Relaxed structures from a DFT study of N on O's site in amorphous InGaZnO4 (cooled at 3 K/ps)

They can include metastable forms and reference structures, such as a clean host or a free molecule. Learned potentials proposed many of the starting structures, and made any amorphous part.

A periodic cell (Ga24In24NO95Zn24, charge +1), relaxed in r2SCAN:
168
Lattice="12.8775 0 0 0 12.8775 0 0 0 12.8775" pbc="T T T"
Zn 6.401 3.073 0.128
O 5.366 1.521 0.493
O 5.303 4.569 0.53
O 8.433 8.946 0.532
O 10.694 10.779 0.516
O 10.059 1.094 0.598
O 11.141 7.222 0.674
O 1.249 10.184 0.712
Zn 11.811 0.558 0.918
Zn 9.239 12.161 0.972
In 3.256 4.837 1.068
O 5.948 8.525 1.1
In 3.418 11.223 1.105
O 9.761 4.487 1.238
Ga 7.636 7.299 1.215
Zn 10.306 8.924 1.183
In 2.191 8.288 1.422
Zn 12.426 10.772 1.378
O 0.641 1.372 1.481
O 5.549 11.632 1.504
O 3.586 6.768 1.697
In 8.95 2.508 1.783
In 7.059 10.225 1.784
Ga 6.027 0.507 1.887
O 1.429 4.282 1.883
Ga 10.509 6.019 1.902
O 7.812 0.706 2.202
Zn 6.039 4.838 2.432
O 9.216 7.304 2.449
O 0.762 7.511 2.628
O 3.546 9.452 2.637
O 8.77 11.067 2.56
Ga 0.918 2.736 2.708
O 7.192 3.374 2.654
O 6.713 6.588 2.718
O 11.842 12.348 2.678
O 11.582 9.479 2.76
O 2.571 12.072 2.754
In 4.965 7.85 2.92
Zn 0.622 5.643 3.019
Zn 0.857 12.773 3.001
O 4.22 4.309 3.148
O 11.582 5.458 3.255
O 5.209 1.162 3.394
Ga 4.131 2.567 3.688
O 9.829 2.606 3.748
O 2.347 2.125 3.772
Ga 12.841 8.629 3.786
O 6.617 9.134 3.774
In 10.552 10.934 3.825
Zn 8.097 12.592 3.821
O 12.438 2.762 3.959
Zn 11.205 1.143 4.143
In 8.36 7.873 4.22
Ga 10.907 4.122 4.342
In 2.914 10.761 4.286
In 7.862 3.338 4.608
O 1.076 9.885 4.613
Zn 3.472 5.38 4.691
O 1.601 5.563 4.703
O 6.526 11.843 4.655
O 9.791 12.68 4.721
O 0.72 0.183 4.923
O 9.221 4.906 4.871
O 4.637 7.006 4.853
O 9.336 9.578 4.963
Ga 6.166 10.181 5.25
Ga 2.242 1.163 5.409
O 12.465 7.874 5.435
In 5.591 0.587 5.505
O 3.471 12.617 5.525
O 7.555 1.539 5.648
O 4.318 2.308 5.577
O 6.271 4.508 5.585
O 4.325 10.02 5.702
Ga 0.975 6.745 5.896
O 11.667 10.672 5.949
O 11.705 4.285 6.045
Ga 5.971 6.295 5.992
O 7.691 7.071 5.992
Zn 12.781 2.707 6.096
O 11.363 1.286 6.262
Ga 0.459 9.482 6.433
Zn 3.899 8.221 6.468
In 9.336 0.853 6.598
Zn 8.914 5.516 6.607
Ga 9.958 10.188 6.591
In 12.559 12.478 6.649
Ga 5.013 3.613 6.664
O 3.831 4.994 6.677
O 2.015 8.109 6.679
O 1.531 2.061 6.852
O 6.917 9.95 6.921
O 1.407 11.076 7.137
O 5.435 7.397 7.415
In 3.484 11.633 7.389
O 0.643 5.933 7.539
O 9.55 11.806 7.529
Ga 11.837 5.173 7.638
O 5.507 12.654 7.553
Zn 7.613 8.259 7.659
O 9.464 8.964 7.819
O 9.159 2.505 7.981
O 5.795 2.749 8.05
Zn 2.481 5.172 8.039
O 10.258 6.091 7.957
O 7.708 4.98 8.095
Ga 6.189 10.985 8.242
N 12.718 8.971 8.252
O 12.813 0.325 8.693
Ga 7.504 3.237 8.718
Zn 1.751 1.714 8.827
Zn 1.253 7.633 8.798
O 12.244 10.321 8.836
O 4.523 10.368 8.767
O 11.985 3.815 8.907
O 2.776 0.001 8.972
Ga 10.296 3.21 9.237
O 3.04 6.747 9.19
In 10.915 8.49 9.247
In 1.065 11.519 9.235
In 5.497 1.026 9.304
O 2.335 3.688 9.296
Ga 8.873 6.017 9.333
Ga 9.211 11.353 9.304
In 5.198 6.785 9.365
O 7.4 11.608 9.438
O 7.472 7.333 9.459
O 7.327 1.851 9.993
O 9.129 4.384 10.172
O 5.295 4.849 10.244
O 0.572 6.307 10.274
O 9.594 9.861 10.379
In 11.917 0.814 10.524
Ga 3.749 3.864 10.541
O 1.987 10.248 10.497
O 10.15 12.473 10.457
In 0.549 4.155 10.631
O 10.011 7.099 10.563
Zn 3.854 10.867 10.583
O 4.291 2.123 10.744
O 10.464 2.282 10.837
O 0.789 2.036 10.88
O 5.136 12.422 10.865
Zn 2.576 6.635 11.13
O 6.514 9.481 11.241
In 8.298 8.339 11.286
Zn 6.78 11.369 11.339
O 4.671 7.221 11.427
O 12.167 9.076 11.36
In 8.728 1.098 11.454
Zn 10.984 10.778 11.523
In 12.11 6.898 11.781
Ga 1.039 9.473 11.839
O 2.679 4.699 11.862
O 11.888 4.769 11.934
Ga 4.373 0.796 12.023
Zn 5.91 5.716 11.958
In 9.918 4.142 12.1
O 12.601 12.538 12.129
Ga 5.203 8.75 12.289
O 7.604 6.511 12.426
O 1.559 7.741 12.368
O 3.868 9.969 12.385
O 7.903 12.361 12.443
Zn 1.292 0.918 12.467
O 8.203 2.856 12.602
O 2.92 12.853 12.684

A periodic cell (Ga24In24NO95Zn24, charge +1), relaxed in HSE06:
168
Lattice="12.8775 0 0 0 12.8775 0 0 0 12.8775" pbc="T T T"
Zn 6.405 3.073 0.138
O 5.383 1.514 0.489
O 5.306 4.572 0.537
O 8.432 8.944 0.528
O 10.695 10.754 0.484
O 10.057 1.102 0.617
O 11.123 7.194 0.665
O 1.265 10.18 0.72
Zn 11.82 0.6 0.941
Zn 9.263 12.147 0.936
In 3.265 4.848 1.085
O 5.942 8.549 1.088
In 3.419 11.23 1.101
O 9.758 4.47 1.226
Ga 7.627 7.314 1.205
Zn 10.31 8.906 1.182
Zn 12.425 10.78 1.343
In 2.189 8.283 1.442
O 0.654 1.403 1.507
O 5.549 11.635 1.524
O 3.58 6.765 1.727
In 8.941 2.503 1.792
In 7.057 10.234 1.763
Ga 6.018 0.51 1.898
O 1.453 4.294 1.913
Ga 10.489 6.003 1.9
O 7.796 0.721 2.21
Zn 6.04 4.84 2.442
O 9.2 7.292 2.456
O 8.764 11.076 2.532
O 0.749 7.53 2.633
O 3.545 9.447 2.63
Ga 0.933 2.756 2.735
O 7.213 3.393 2.678
O 6.693 6.605 2.693
O 11.859 12.341 2.66
O 11.583 9.49 2.757
O 2.573 12.051 2.757
In 4.967 7.862 2.908
Zn 0.612 5.662 3.028
Zn 0.872 12.795 3.004
O 4.225 4.299 3.162
O 11.569 5.44 3.243
O 5.204 1.166 3.404
Ga 4.132 2.566 3.714
O 9.84 2.604 3.74
O 2.351 2.128 3.804
Ga 12.837 8.649 3.793
O 6.616 9.154 3.762
In 10.551 10.951 3.787
Zn 8.097 12.584 3.806
O 12.448 2.765 3.975
Zn 11.204 1.148 4.152
In 8.355 7.921 4.205
Ga 10.915 4.115 4.349
In 2.908 10.749 4.28
In 7.877 3.336 4.621
O 1.081 9.882 4.627
Zn 3.471 5.386 4.696
O 1.603 5.596 4.706
O 6.536 11.86 4.684
O 9.793 12.671 4.711
O 4.645 7.014 4.845
O 0.713 0.183 4.93
O 9.237 4.873 4.903
O 9.342 9.608 4.926
Ga 6.149 10.194 5.238
Ga 2.232 1.151 5.425
O 12.468 7.883 5.436
In 5.598 0.596 5.514
O 3.466 12.619 5.543
O 4.346 2.31 5.593
O 6.287 4.519 5.598
O 7.568 1.55 5.664
O 4.318 10.017 5.671
Ga 0.975 6.759 5.907
Ga 5.976 6.305 5.971
O 7.69 7.082 5.955
O 11.669 10.678 5.958
Zn 12.773 2.69 6.103
O 11.712 4.28 6.053
O 11.358 1.263 6.262
Ga 0.451 9.476 6.446
Zn 3.899 8.227 6.456
In 9.34 0.841 6.588
Zn 8.931 5.561 6.605
Ga 9.949 10.211 6.558
Ga 5.033 3.623 6.669
O 3.83 4.981 6.678
O 2.013 8.114 6.688
In 12.56 12.471 6.65
O 1.517 2.028 6.874
O 6.878 9.953 6.915
O 1.393 11.072 7.145
O 5.437 7.378 7.417
In 3.46 11.669 7.405
O 0.64 5.934 7.542
O 9.536 11.805 7.52
Ga 11.84 5.169 7.637
Zn 7.579 8.259 7.647
O 5.493 12.688 7.566
O 9.438 8.948 7.733
O 9.188 2.475 7.988
Zn 2.484 5.169 8.046
O 10.283 6.128 7.972
O 5.823 2.763 8.053
O 7.762 4.959 8.096
Ga 6.174 11.013 8.225
N 12.688 8.956 8.263
O 12.768 0.275 8.712
Ga 7.542 3.216 8.692
O 4.508 10.404 8.747
Zn 1.225 7.614 8.812
Zn 1.723 1.698 8.861
O 11.979 3.821 8.908
O 12.243 10.263 8.855
O 2.727 12.849 8.997
In 10.853 8.406 9.124
Ga 10.31 3.186 9.247
O 3.031 6.743 9.199
In 1.035 11.485 9.227
In 5.533 1.055 9.311
O 2.327 3.699 9.32
Ga 8.87 5.991 9.343
Ga 9.212 11.349 9.295
In 5.176 6.783 9.363
O 7.48 7.315 9.449
O 7.403 11.608 9.413
O 7.359 1.849 9.985
O 9.165 4.371 10.183
O 5.273 4.87 10.249
O 0.568 6.297 10.308
O 9.585 9.808 10.302
O 10.015 7.098 10.548
O 1.968 10.264 10.513
O 10.156 12.428 10.474
In 11.915 0.771 10.553
Ga 3.743 3.869 10.553
In 0.534 4.15 10.625
Zn 3.826 10.914 10.562
O 4.308 2.134 10.738
O 10.47 2.243 10.834
O 5.144 12.453 10.845
O 0.774 2.037 10.86
Zn 2.574 6.62 11.142
O 6.539 9.489 11.239
In 8.288 8.326 11.272
Zn 6.777 11.383 11.31
O 4.689 7.254 11.409
O 12.19 9.047 11.402
In 8.73 1.09 11.461
Zn 10.951 10.662 11.488
In 12.048 6.89 11.75
O 2.699 4.695 11.89
O 11.876 4.756 11.917
Ga 1.056 9.455 11.857
Ga 4.386 0.808 12.018
Zn 5.888 5.737 11.967
In 9.934 4.093 12.107
O 12.622 12.587 12.185
Ga 5.209 8.782 12.272
O 7.59 6.533 12.418
O 1.63 7.758 12.384
O 3.912 10.032 12.365
O 7.91 12.357 12.426
Zn 1.303 0.937 12.481
O 8.207 2.841 12.603
O 2.941 0.006 12.703

A periodic cell (Ga24In24NO95Zn24, net moment 1 μB), relaxed in r2SCAN:
168
Lattice="12.8775 0 0 0 12.8775 0 0 0 12.8775" pbc="T T T"
O 5.3 4.407 0.367
O 5.428 1.487 0.46
O 10.687 10.765 0.477
O 10.007 1.134 0.625
O 8.407 8.935 0.574
O 11.117 7.225 0.658
O 1.248 10.162 0.741
Zn 11.764 0.615 0.915
In 3.29 4.77 1.041
Zn 9.22 12.163 0.955
O 5.914 8.527 1.09
In 3.419 11.184 1.12
Ga 7.63 7.283 1.214
Zn 10.295 8.932 1.156
O 9.693 4.505 1.264
Zn 12.416 10.781 1.346
In 2.212 8.244 1.44
O 0.63 1.348 1.469
O 5.542 11.598 1.488
O 3.582 6.701 1.701
Ga 6.061 0.485 1.842
In 8.816 2.524 1.769
In 7.056 10.208 1.797
O 1.435 4.253 1.851
Ga 10.491 6.024 1.891
O 7.828 0.659 2.227
Zn 6.084 4.687 2.186
O 9.202 7.291 2.478
O 6.663 6.462 2.584
O 0.756 7.503 2.634
O 3.562 9.402 2.64
O 8.784 11.05 2.558
O 11.846 12.327 2.639
Ga 0.932 2.712 2.687
O 7.141 3.286 2.779
O 11.582 9.471 2.759
O 2.568 12.029 2.768
In 4.994 7.773 2.895
Zn 0.626 5.62 2.969
Zn 0.856 12.748 2.971
O 4.243 4.249 3.072
O 11.583 5.458 3.229
O 5.179 1.049 3.358
Ga 4.18 2.514 3.623
O 2.375 2.107 3.735
O 9.823 2.628 3.734
Ga 12.845 8.632 3.788
O 6.679 9.055 3.771
In 10.553 10.951 3.782
O 12.445 2.747 3.936
Zn 8.126 12.601 3.862
Zn 11.171 1.179 4.151
Ga 10.889 4.136 4.316
In 8.46 7.895 4.273
In 2.941 10.727 4.298
Zn 3.495 5.329 4.615
O 1.616 5.534 4.647
O 1.07 9.895 4.625
O 6.553 11.776 4.616
In 7.88 3.338 4.665
O 9.846 12.675 4.737
O 4.668 6.948 4.826
O 0.737 0.182 4.891
O 9.224 4.927 4.89
O 9.442 9.591 4.999
Ga 6.185 10.123 5.237
Ga 2.278 1.159 5.372
O 12.479 7.864 5.444
In 5.608 0.52 5.471
O 4.353 2.263 5.521
O 3.455 12.572 5.543
O 7.585 1.488 5.619
O 6.304 4.499 5.635
O 4.36 9.949 5.642
Ga 0.991 6.698 5.856
Zn 12.804 2.741 6.029
O 11.722 4.304 5.999
Ga 6.006 6.29 5.981
O 7.721 7.083 6.012
O 11.763 10.695 6.147
O 11.351 1.331 6.316
Zn 3.921 8.19 6.43
Ga 0.492 9.447 6.434
Ga 5.007 3.577 6.626
O 3.783 4.915 6.6
Zn 8.878 5.474 6.641
O 2.042 8.063 6.601
Ga 10.001 10.241 6.634
In 9.325 0.858 6.657
In 12.637 12.585 6.652
O 1.5 2.025 6.807
O 6.912 9.895 6.919
O 1.438 11.058 7.218
O 5.413 7.343 7.402
O 0.67 5.848 7.492
In 3.463 11.764 7.494
O 9.464 11.819 7.511
O 5.6 12.629 7.484
Ga 11.831 5.141 7.622
Zn 7.696 8.279 7.686
O 10.251 6.034 7.934
O 9.53 9.006 7.871
O 5.768 2.748 8.038
Zn 2.502 5.058 7.999
O 9.069 2.471 8.101
O 7.69 4.997 8.152
Ga 6.215 10.995 8.219
N 12.865 8.765 8.27
O 0.166 0.225 8.729
O 3.247 0.477 8.831
Zn 1.741 1.689 8.823
Ga 7.417 3.274 8.801
Zn 1.291 7.425 8.774
O 4.507 10.429 8.762
O 11.962 3.792 8.896
In 0.586 11.013 9.14
O 3.071 6.636 9.18
In 5.277 1.054 9.258
Ga 10.263 3.225 9.287
O 2.337 3.647 9.315
Ga 9.277 11.372 9.34
Ga 8.937 6.064 9.351
In 5.244 6.742 9.354
In 10.991 8.73 9.352
O 7.421 11.569 9.429
O 7.494 7.349 9.456
O 11.478 10.878 9.478
O 7.098 2.013 10.187
O 9.143 4.44 10.217
O 5.313 4.817 10.244
O 0.589 6.236 10.293
O 9.934 12.769 10.348
In 11.879 0.755 10.439
O 10.076 7.176 10.521
O 1.917 10.422 10.518
Ga 3.721 3.888 10.561
O 9.449 9.918 10.554
Zn 3.834 10.883 10.58
In 0.513 4.106 10.658
O 0.751 2.003 10.867
O 10.525 2.347 10.896
O 5.102 12.417 10.876
O 4.42 2.245 10.982
Zn 2.591 6.597 11.129
In 8.256 8.366 11.297
O 6.459 9.498 11.251
Zn 6.803 11.388 11.303
O 4.684 7.202 11.407
O 12.267 9.019 11.354
In 8.686 1.152 11.482
Zn 11.069 10.793 11.496
In 12.054 6.875 11.734
O 2.636 4.692 11.866
Ga 1.132 9.459 11.869
O 11.879 4.771 11.977
Zn 5.926 5.723 11.983
Ga 4.354 0.736 12.082
In 9.912 4.108 12.142
O 12.498 12.56 12.135
Zn 6.221 2.899 12.198
Ga 5.164 8.749 12.283
Zn 1.239 0.86 12.428
O 7.617 6.538 12.398
O 1.651 7.741 12.364
O 3.782 9.929 12.361
O 7.85 12.393 12.476
O 8.126 2.902 12.599
O 2.876 12.82 12.708

A periodic cell (Ga24In24NO95Zn24, net moment 1 μB), relaxed in HSE06:
168
Lattice="12.8775 0 0 0 12.8775 0 0 0 12.8775" pbc="T T T"
O 5.292 4.459 0.412
O 5.369 1.469 0.515
O 10.685 10.755 0.473
O 10.007 1.151 0.63
O 11.094 7.198 0.648
O 8.401 8.934 0.583
O 1.248 10.156 0.731
Zn 11.763 0.625 0.926
Zn 9.209 12.181 0.92
In 3.281 4.792 1.068
O 5.902 8.537 1.085
Zn 10.298 8.915 1.146
In 3.411 11.189 1.109
O 9.664 4.491 1.228
Ga 7.62 7.293 1.213
Zn 12.416 10.776 1.338
O 0.633 1.364 1.481
In 2.2 8.246 1.458
O 5.535 11.589 1.513
O 3.56 6.704 1.748
In 8.809 2.516 1.758
In 7.049 10.205 1.781
Ga 6.041 0.468 1.873
O 1.44 4.265 1.878
Ga 10.461 6.001 1.879
O 7.807 0.673 2.224
Zn 6.069 4.711 2.247
O 9.188 7.273 2.489
O 8.76 11.072 2.529
O 6.647 6.492 2.581
O 0.734 7.53 2.64
O 3.554 9.403 2.627
O 11.859 12.321 2.63
Ga 0.936 2.723 2.696
O 7.161 3.308 2.775
O 11.581 9.48 2.766
O 2.566 12.01 2.761
In 4.988 7.793 2.892
Zn 0.604 5.644 2.981
Zn 0.868 12.77 2.984
O 4.234 4.235 3.089
O 11.56 5.423 3.2
O 5.187 1.057 3.389
Ga 4.169 2.506 3.641
O 2.371 2.094 3.744
O 9.826 2.615 3.712
In 10.519 10.963 3.719
Ga 12.844 8.658 3.809
O 6.695 9.077 3.758
O 12.448 2.737 3.938
Zn 8.117 12.616 3.857
Zn 11.165 1.172 4.149
Ga 10.89 4.116 4.314
In 8.465 7.938 4.264
In 2.944 10.724 4.29
Zn 3.487 5.346 4.619
O 1.611 5.573 4.645
O 1.083 9.906 4.643
O 6.561 11.793 4.642
In 7.886 3.321 4.657
O 9.845 12.655 4.725
O 4.689 6.949 4.815
O 0.751 0.173 4.909
O 9.229 4.875 4.906
O 9.475 9.606 4.984
Ga 6.183 10.134 5.224
Ga 2.282 1.153 5.385
In 5.612 0.527 5.489
O 4.351 2.257 5.531
O 12.491 7.881 5.456
O 7.6 1.488 5.626
O 6.308 4.501 5.628
O 4.368 9.931 5.589
O 3.455 12.565 5.564
Ga 1 6.718 5.872
Zn 12.798 2.72 6.019
O 11.73 4.295 5.993
Ga 6.026 6.295 5.964
O 7.736 7.091 5.985
O 11.802 10.694 6.206
O 11.355 1.301 6.296
Zn 3.935 8.188 6.411
Ga 0.521 9.451 6.456
In 9.339 0.846 6.648
Ga 5.005 3.588 6.613
O 3.767 4.902 6.592
Zn 8.895 5.483 6.635
O 2.056 8.077 6.593
Ga 10.035 10.254 6.622
In 12.648 12.58 6.659
O 1.497 2.013 6.813
O 6.886 9.886 6.911
O 1.444 11.059 7.271
O 5.413 7.313 7.398
O 0.674 5.839 7.491
In 3.45 11.807 7.519
O 9.481 11.822 7.507
O 5.596 12.643 7.489
Ga 11.837 5.133 7.609
Zn 7.713 8.287 7.677
O 10.265 6.03 7.931
O 9.545 9.02 7.851
O 9.119 2.483 8.049
O 5.762 2.763 8.022
Zn 2.509 5.046 8.012
O 7.719 4.973 8.145
Ga 6.205 11.003 8.2
N 12.849 8.716 8.268
O 0.142 0.235 8.741
Ga 7.445 3.235 8.729
O 4.495 10.459 8.747
Zn 1.734 1.7 8.833
Zn 1.271 7.382 8.806
O 3.261 0.509 8.851
O 11.969 3.799 8.896
O 3.067 6.623 9.191
In 0.575 11.054 9.168
In 5.298 1.073 9.256
Ga 10.271 3.232 9.273
O 2.347 3.648 9.348
Ga 8.939 6.05 9.341
In 5.229 6.738 9.346
In 10.982 8.736 9.343
Ga 9.283 11.366 9.334
O 7.506 7.339 9.44
O 7.429 11.534 9.404
O 11.488 10.861 9.504
O 7.162 1.929 10.052
O 9.172 4.443 10.217
O 5.299 4.843 10.254
O 0.594 6.214 10.346
O 9.932 12.751 10.357
In 11.864 0.751 10.461
O 10.08 7.179 10.503
O 9.441 9.897 10.537
O 1.896 10.409 10.514
Ga 3.735 3.887 10.583
Zn 3.819 10.899 10.57
In 0.503 4.099 10.663
O 0.731 2.01 10.873
O 10.502 2.328 10.87
O 5.105 12.434 10.862
O 4.494 2.272 11.014
Zn 2.601 6.578 11.146
In 8.246 8.357 11.286
O 6.477 9.499 11.261
Zn 6.799 11.39 11.272
In 8.646 1.144 11.425
O 4.697 7.229 11.388
O 12.271 8.976 11.362
Zn 11.05 10.76 11.494
In 11.989 6.845 11.708
O 2.664 4.683 11.899
Ga 1.129 9.436 11.868
O 11.856 4.747 11.963
Zn 5.913 5.743 11.981
Ga 4.361 0.737 12.073
In 9.908 4.055 12.129
O 12.499 12.582 12.149
Ga 5.165 8.766 12.275
O 3.816 9.974 12.348
Zn 1.237 0.869 12.441
Zn 6.179 2.924 12.373
O 7.605 6.561 12.398
O 1.728 7.766 12.375
O 7.837 12.405 12.45
O 8.095 2.865 12.57
O 2.881 12.827 12.693

A periodic cell (Ga24In24NO95Zn24, charge -1), relaxed in r2SCAN:
168
Lattice="12.8775 0 0 0 12.8775 0 0 0 12.8775" pbc="T T T"
O 5.317 4.415 0.367
O 5.459 1.49 0.452
O 10.683 10.746 0.512
O 11.114 7.218 0.65
O 8.412 8.935 0.574
O 9.998 1.143 0.656
O 1.248 10.171 0.757
Zn 11.768 0.671 0.926
In 3.302 4.776 1.037
Zn 9.235 12.169 0.976
O 5.914 8.53 1.09
In 3.42 11.19 1.135
Ga 7.629 7.288 1.204
Zn 10.292 8.915 1.201
O 9.699 4.498 1.272
In 2.216 8.251 1.432
Zn 12.42 10.803 1.366
O 0.645 1.36 1.471
O 5.554 11.601 1.477
O 3.585 6.705 1.705
Ga 6.059 0.487 1.847
In 8.806 2.528 1.783
O 1.447 4.251 1.845
In 7.068 10.209 1.798
Ga 10.499 6.018 1.887
O 7.825 0.654 2.231
Zn 6.095 4.69 2.188
O 9.21 7.289 2.472
O 6.673 6.468 2.584
O 0.747 7.493 2.6
O 3.556 9.404 2.647
O 8.793 11.048 2.569
O 11.849 12.334 2.649
Ga 0.943 2.718 2.694
O 7.139 3.288 2.805
O 11.581 9.466 2.767
O 2.574 12.024 2.788
In 4.994 7.781 2.897
Zn 0.631 5.616 2.955
Zn 0.867 12.769 2.955
O 4.255 4.254 3.07
O 11.588 5.452 3.227
O 5.179 1.048 3.36
Ga 4.194 2.521 3.626
O 2.389 2.12 3.739
O 9.822 2.626 3.744
Ga 12.843 8.605 3.78
O 6.677 9.053 3.766
In 10.576 10.948 3.815
O 12.445 2.746 3.933
Zn 8.129 12.59 3.866
Zn 11.174 1.173 4.165
Ga 10.893 4.13 4.316
In 8.447 7.87 4.266
In 2.908 10.722 4.33
Zn 3.497 5.329 4.619
O 1.617 5.501 4.63
O 1.049 9.866 4.626
O 6.551 11.772 4.617
In 7.89 3.326 4.69
O 9.84 12.676 4.74
O 4.681 6.935 4.821
O 0.753 0.198 4.875
O 9.222 4.934 4.885
O 9.415 9.572 4.982
Ga 6.182 10.118 5.235
Ga 2.29 1.169 5.376
O 12.465 7.809 5.411
In 5.613 0.516 5.484
O 4.372 2.271 5.519
O 3.473 12.585 5.547
O 7.596 1.477 5.64
O 6.313 4.498 5.648
O 4.36 9.935 5.628
Ga 0.982 6.66 5.845
Zn 12.801 2.717 6.043
O 11.702 4.271 6.005
Ga 6.007 6.287 5.992
O 7.72 7.08 6.018
O 11.734 10.682 6.09
O 11.366 1.295 6.316
Zn 3.915 8.182 6.421
O 2.047 8.022 6.548
Ga 0.479 9.377 6.454
Ga 5.007 3.581 6.634
O 3.787 4.92 6.609
Zn 8.885 5.473 6.644
Ga 9.984 10.214 6.614
In 12.675 12.54 6.631
In 9.341 0.836 6.694
O 1.521 2.044 6.806
O 6.898 9.881 6.921
O 1.471 11.061 7.139
O 5.409 7.346 7.405
O 0.664 5.807 7.476
In 3.438 11.789 7.513
O 9.446 11.775 7.491
O 5.608 12.629 7.495
Ga 11.822 5.12 7.622
Zn 7.702 8.278 7.699
O 10.257 6.032 7.929
O 9.547 8.978 7.859
O 5.784 2.751 8.034
Zn 2.493 5.072 8.009
O 9.076 2.498 8.088
O 7.699 5.007 8.162
Ga 6.201 10.985 8.221
N 0.016 8.895 8.304
O 0.212 0.163 8.678
O 3.271 0.517 8.828
Zn 1.702 1.651 8.844
Ga 7.43 3.286 8.801
Zn 1.194 7.434 8.758
O 4.488 10.443 8.774
O 11.955 3.772 8.893
In 0.541 10.848 9.077
O 3.045 6.659 9.168
In 5.282 1.07 9.264
Ga 10.277 3.164 9.326
O 2.329 3.657 9.323
In 11.03 8.763 9.326
Ga 8.961 6.057 9.357
In 5.213 6.754 9.355
Ga 9.298 11.404 9.352
O 7.42 11.515 9.429
O 7.504 7.344 9.461
O 11.451 11.131 9.688
O 9.764 0.157 10.044
O 7.077 2.063 10.211
O 9.175 4.431 10.227
O 5.299 4.827 10.24
O 0.578 6.207 10.289
In 11.835 0.574 10.362
O 10.101 7.189 10.505
O 9.467 9.909 10.533
Ga 3.707 3.896 10.562
In 0.485 4.058 10.64
O 1.882 10.576 10.585
Zn 3.804 10.926 10.585
O 0.732 1.944 10.795
O 5.107 12.434 10.89
O 4.411 2.259 10.995
O 10.6 2.343 10.954
Zn 2.547 6.59 11.098
In 8.262 8.37 11.284
O 6.469 9.505 11.269
Zn 6.806 11.398 11.297
O 4.686 7.214 11.406
O 12.291 9.009 11.36
In 8.694 1.185 11.489
Zn 11.091 10.678 11.566
In 12.048 6.869 11.719
O 2.64 4.702 11.876
Ga 1.157 9.496 11.868
O 11.909 4.767 12.006
Zn 5.924 5.734 11.974
Ga 4.351 0.752 12.094
Zn 6.227 2.911 12.166
In 9.951 4.082 12.154
O 12.458 12.596 12.185
O 1.68 7.774 12.345
Ga 5.16 8.76 12.282
Zn 1.219 0.835 12.375
O 7.619 6.544 12.391
O 3.785 9.947 12.367
O 7.927 12.371 12.434
O 8.129 2.915 12.612
O 2.877 12.853 12.747
